Relaxed surfaces of NSc8O7 (R-3m)

Miller indices refer to the conventional cell with roughly a = 3.1 Å, c = 61.6 Å. A slab's termination, or an adsorbate's site, needn't be the most stable one. Unless it was free, the lattice is the bulk crystal's, which may come from another functional.

A (1 0 -1 16) slab (5 N, 35 O and 40 Sc atoms), relaxed in r2SCAN:
80
Lattice="3.1482 0 0 0 25.1779 0 0 0 23.8664" pbc="T T F"
O 1.574 4.721 7.349
O 1.574 1.601 7.424
O 1.574 7.853 7.394
O 1.574 11.003 7.376
O 1.574 14.123 7.426
N 1.574 17.295 7.435
O 1.574 23.592 7.384
Sc 0 15.783 7.528
Sc 0 18.829 7.532
O 1.574 20.529 7.472
Sc 0 22.087 7.539
Sc 0 -0.002 7.582
Sc 0 3.176 7.584
Sc 0 6.275 7.584
Sc 0 9.428 7.575
Sc 0 12.552 7.569
Sc 1.574 4.721 9.621
Sc 1.574 7.866 9.637
Sc 1.574 10.994 9.635
Sc 1.574 23.658 9.636
Sc 1.574 1.576 9.652
O 0 12.571 9.73
Sc 1.574 14.122 9.662
O 0 15.708 9.696
Sc 1.574 17.348 9.665
N 0 18.883 9.683
Sc 1.574 20.412 9.73
O 0 22.058 9.697
O 0 0.034 9.801
O 0 3.14 9.779
O 0 6.302 9.776
O 0 9.423 9.764
O 1.574 1.581 11.93
O 1.574 4.729 11.926
Sc 0 6.302 11.94
O 1.574 7.865 11.933
Sc 0 9.429 11.926
O 1.574 11.002 11.94
Sc 0 12.581 11.903
O 1.574 14.15 11.937
Sc 0 15.697 11.895
Sc 0 18.92 11.891
N 1.574 20.454 11.933
O 1.574 23.647 11.912
Sc 0 0.034 11.972
Sc 0 3.149 11.964
O 1.574 17.262 11.954
Sc 0 21.988 11.976
O 0 3.159 14.137
O 0 6.307 14.103
O 0 9.428 14.091
O 0 12.591 14.088
O 0 15.696 14.065
Sc 1.574 20.496 14.137
O 0 0.023 14.171
Sc 1.574 1.609 14.204
Sc 1.574 4.737 14.232
Sc 1.574 7.865 14.229
Sc 1.574 11.01 14.245
Sc 1.574 14.155 14.214
Sc 1.574 17.251 14.231
O 0 18.851 14.169
N 0 22.026 14.183
Sc 1.574 23.56 14.202
Sc 0 3.179 16.297
Sc 0 6.303 16.291
Sc 0 9.455 16.282
Sc 0 12.555 16.282
Sc 0 15.733 16.284
Sc 0 18.822 16.327
Sc 0 22.079 16.334
Sc 0 25.126 16.338
O 1.574 1.607 16.441
O 1.574 14.13 16.442
O 1.574 20.379 16.394
N 1.574 23.614 16.431
O 1.574 4.727 16.491
O 1.574 7.878 16.472
O 1.574 11.01 16.517
O 1.574 17.316 16.482

A (0001) slab (1 N, 7 O and 8 Sc atoms), relaxed in r2SCAN with the first 8 atoms held:
16
Lattice="3.1482 0 0 -1.5741 2.7264 0 0 0 34.1838" pbc="T T F"
Sc 0 1.818 12.572
O 1.574 0.909 13.867
Sc 0 0 15.168
O 0 1.818 16.439
Sc 1.574 0.909 17.684
O 0 0 18.975
Sc 0 1.818 20.357
N 1.574 0.909 21.586
Sc 0 0 7.402
O 0 1.818 8.802
Sc 1.574 0.909 9.975
O 0 0 11.271
Sc 0 0 22.81
O 0 1.818 24.182
Sc 1.574 0.909 25.616
O 0 0 26.39

A (1 0 -1 10) slab (5 N, 35 O and 40 Sc atoms), relaxed in r2SCAN:
80
Lattice="3.1482 0 0 0 22.4741 0 0 0 27.3606" pbc="T T F"
O 0 14.447 7.619
Sc 0 4.607 7.847
Sc 1.574 15.663 7.761
O 1.574 6.147 7.949
O 0 17.203 8.182
Sc 1.574 18.814 8.443
Sc 0 7.538 8.519
O 1.574 9.088 8.607
N 0 20.258 8.681
Sc 0 10.54 9.145
Sc 1.574 21.74 9.063
O 0 0.889 9.322
O 1.574 12.094 9.293
Sc 1.574 2.399 9.444
Sc 0 13.595 9.529
O 1.574 15.191 9.841
O 0 3.912 9.976
Sc 1.574 5.512 10.154
Sc 0 16.711 10.343
O 1.574 18.29 10.515
O 0 7.069 10.624
Sc 1.574 8.641 10.844
Sc 0 19.873 10.897
N 1.574 21.388 11.167
O 0 10.137 11.271
Sc 0 0.405 11.52
Sc 1.574 11.665 11.482
O 1.574 2.042 11.751
O 0 13.216 11.78
Sc 0 3.55 12.078
Sc 1.574 14.786 12.061
O 1.574 5.057 12.429
O 0 16.284 12.53
Sc 0 6.613 12.721
Sc 1.574 17.818 12.688
O 1.574 8.155 13.08
O 0 19.346 13.125
Sc 1.574 20.99 13.333
Sc 0 9.698 13.394
N 0 0 13.68
O 1.574 11.237 13.68
Sc 1.574 1.484 14.027
Sc 0 12.776 13.966
O 0 3.128 14.236
O 1.574 14.319 14.28
Sc 0 15.861 14.64
Sc 1.574 4.656 14.673
O 0 6.19 14.83
O 1.574 17.417 14.932
Sc 1.574 7.688 15.3
Sc 0 18.924 15.282
O 0 9.258 15.58
O 1.574 20.432 15.61
Sc 0 22.069 15.841
Sc 1.574 10.809 15.878
O 0 12.337 16.09
N 1.574 1.086 16.194
Sc 0 2.601 16.464
Sc 1.574 13.833 16.517
O 0 15.405 16.737
O 1.574 4.184 16.845
Sc 0 5.763 17.018
Sc 1.574 16.962 17.207
O 0 18.562 17.385
O 1.574 7.283 17.52
Sc 0 8.879 17.832
Sc 1.574 20.075 17.916
O 0 21.585 18.038
O 1.574 10.38 18.068
Sc 0 11.934 18.216
Sc 1.574 0.734 18.298
N 0 2.216 18.679
O 1.574 13.386 18.754
Sc 0 14.936 18.842
Sc 1.574 3.66 18.918
O 0 5.271 19.179
O 1.574 16.327 19.412
Sc 0 17.867 19.514
Sc 1.574 6.811 19.599
O 0 8.027 19.742

A (10-17) slab (4 N, 28 O and 32 Sc atoms), relaxed in r2SCAN with the first 24 atoms held:
64
Lattice="3.1482 0 0 -1.5741 21.5166 0 0 0 25.1689" pbc="T T F"
Sc 0 14.042 10.72
O 0 7.374 10.881
Sc 0 0.637 11.064
O 1.574 15.525 11.213
Sc 1.574 8.88 11.367
O 1.574 2.226 11.523
Sc 0 16.983 11.713
O 0 10.355 11.861
Sc 0 3.728 12.01
O 1.574 18.485 12.199
Sc 1.574 11.83 12.356
O 1.574 5.186 12.51
Sc 0 20.073 12.659
O 0 13.336 12.841
Sc 0 6.669 13.002
N 0 0 13.164
Sc 1.574 14.848 13.325
O 1.574 8.18 13.486
Sc 1.574 1.443 13.668
O 0 16.331 13.817
Sc 0 9.686 13.971
O 0 3.032 14.128
Sc 1.574 17.789 14.317
O 1.574 11.161 14.466
Sc 0 18.527 7.512
O 0 12.004 7.847
Sc 0 5.213 7.878
N 1.574 19.929 7.955
O 1.574 6.722 8.132
Sc 1.574 13.192 8.167
Sc 0 21.344 8.51
O 0 14.705 8.635
Sc 0 8.023 8.842
O 0 1.392 8.956
Sc 1.574 16.196 9.013
Sc 1.574 2.86 9.276
O 1.574 9.519 9.255
O 0 17.675 9.606
Sc 0 10.987 9.663
O 0 4.295 9.944
Sc 1.574 19.237 10.058
O 1.574 12.523 10.201
Sc 1.574 5.865 10.273
N 0 20.713 10.554
Sc 1.574 4.519 14.626
O 0 19.28 14.846
O 0 6.031 15.136
Sc 0 12.656 15.07
O 1.574 14.193 15.398
Sc 1.574 20.963 15.407
Sc 1.574 7.539 15.7
N 1.574 0.898 15.774
Sc 0 15.608 16.039
O 0 9.013 16.075
Sc 0 2.331 16.164
O 1.574 17.132 16.377
Sc 1.574 10.5 16.506
O 1.574 3.804 16.787
Sc 0 18.655 16.875
Sc 0 5.326 17.143
O 0 11.799 17.213
O 1.574 19.796 17.197
O 1.574 6.533 17.5
Sc 1.574 13.313 17.471
